Relaxed structures: Fm-3m TiN(100) on P63/mmc C(0001)

3 cells of TiN(100) on 5 of C(0001), with [001] along [1-100]; the film is strained by +0.5% and −3.3% in the plane and +0.7% along its normal. The learned potential PET-MAD placed the film on the substrate, for up to three pairs of terminations. DFT then relaxed up to 6 Å on each side of the interface, with the rest of the substrate held and the rest of the film rigid, and the same atoms of each slab alone.

The interface (40 C, 18 N and 18 Ti atoms), relaxed in r2SCAN+rVV10:
76
Lattice="0 4.2539 0 -6.14 -2.1269 0 0 0 38.4" pbc="T T F"
C -3.703 -0.713 7.001
C -4.931 -0.005 7.001
C -2.475 -0.005 7.001
C -0.019 -0.005 7.001
C -4.931 1.413 7.001
C -2.475 1.414 7.001
C -0.019 1.413 7.001
C -3.703 2.122 7.001
C -1.247 2.122 7.001
C -1.247 3.541 7.001
C -4.918 -1.42 10.504
C -4.918 -0.002 10.504
C -2.462 -0.002 10.504
C -0.006 -0.002 10.504
C -3.69 0.707 10.504
C -1.234 0.707 10.504
C -3.69 2.125 10.504
C -1.234 2.125 10.504
C -2.462 2.834 10.504
C -0.006 2.834 10.504
C -6.139 -2.089 13.944
C -3.684 -0.672 13.943
C -4.912 0.038 13.944
C -2.456 0.038 13.944
C -4.912 1.455 13.944
C -2.455 1.455 13.943
C 0 1.455 13.944
C -3.683 2.165 13.945
C -1.227 2.166 13.944
C -1.228 3.583 13.943
C -6.116 -2.119 17.346
C -4.889 -1.41 17.37
C -4.889 0.008 17.368
C -2.43 0.008 17.39
C -6.116 0.718 17.351
C -3.661 0.717 17.398
C -1.203 0.718 17.364
C -3.661 2.134 17.397
C -1.203 2.135 17.361
C -2.431 2.843 17.39
N -3.964 -0.621 20.568
N -6.011 1.506 20.56
N -1.917 1.506 20.566
Ti -6.01 -0.621 20.71
Ti -1.92 -0.62 20.704
Ti -3.962 1.506 20.702
N -6.011 -0.621 22.701
Ti -3.963 -0.621 22.749
N -1.917 -0.621 22.699
Ti -6.01 1.506 22.747
N -3.964 1.506 22.699
Ti -1.918 1.506 22.748
Ti -6.01 -0.621 24.808
Ti -1.918 -0.621 24.808
Ti -3.963 1.506 24.808
N -3.964 -0.621 24.868
N -6.01 1.506 24.867
N -1.917 1.506 24.867
N -6.01 -0.621 26.945
N -1.916 -0.621 26.945
N -3.963 1.506 26.945
Ti -3.964 -0.62 26.978
Ti -6.01 1.506 26.978
Ti -1.917 1.507 26.978
Ti -6.012 -0.623 29.065
N -3.964 -0.623 29.087
Ti -1.919 -0.623 29.065
N -6.011 1.504 29.087
Ti -3.966 1.504 29.065
N -1.918 1.504 29.087
Ti -3.964 -0.624 31.082
Ti -6.011 1.503 31.082
Ti -1.917 1.503 31.082
N -6.01 -0.621 31.283
N -1.917 -0.621 31.283
N -3.963 1.506 31.283

The strained slab of Fm-3m TiN(100) alone (18 N and 18 Ti atoms), relaxed in r2SCAN+rVV10:
36
Lattice="0 4.2539 0 -6.14 -2.1269 0 0 0 24" pbc="T T F"
N -3.957 -0.621 6.641
N -6.004 1.506 6.641
N -1.911 1.506 6.641
Ti -6.004 -0.621 6.824
Ti -1.911 -0.621 6.824
Ti -3.958 1.506 6.824
N -6.004 -0.621 8.806
N -1.911 -0.621 8.806
N -3.958 1.506 8.806
Ti -3.958 -0.621 8.857
Ti -6.004 1.506 8.857
Ti -1.911 1.506 8.857
Ti -6.004 -0.621 10.907
Ti -1.911 -0.621 10.907
Ti -3.958 1.506 10.907
N -3.958 -0.621 10.971
N -6.004 1.506 10.971
N -1.911 1.506 10.971
N -6.004 -0.621 13.049
N -1.91 -0.621 13.049
N -3.957 1.506 13.049
Ti -3.958 -0.62 13.082
Ti -6.004 1.507 13.082
Ti -1.911 1.507 13.082
Ti -6.007 -0.623 15.169
N -3.958 -0.623 15.19
Ti -1.913 -0.623 15.169
N -6.005 1.504 15.19
Ti -3.96 1.504 15.169
N -1.912 1.504 15.19
Ti -3.958 -0.624 17.186
Ti -6.005 1.503 17.186
Ti -1.911 1.503 17.186
N -6.004 -0.62 17.387
N -1.911 -0.62 17.387
N -3.957 1.507 17.387
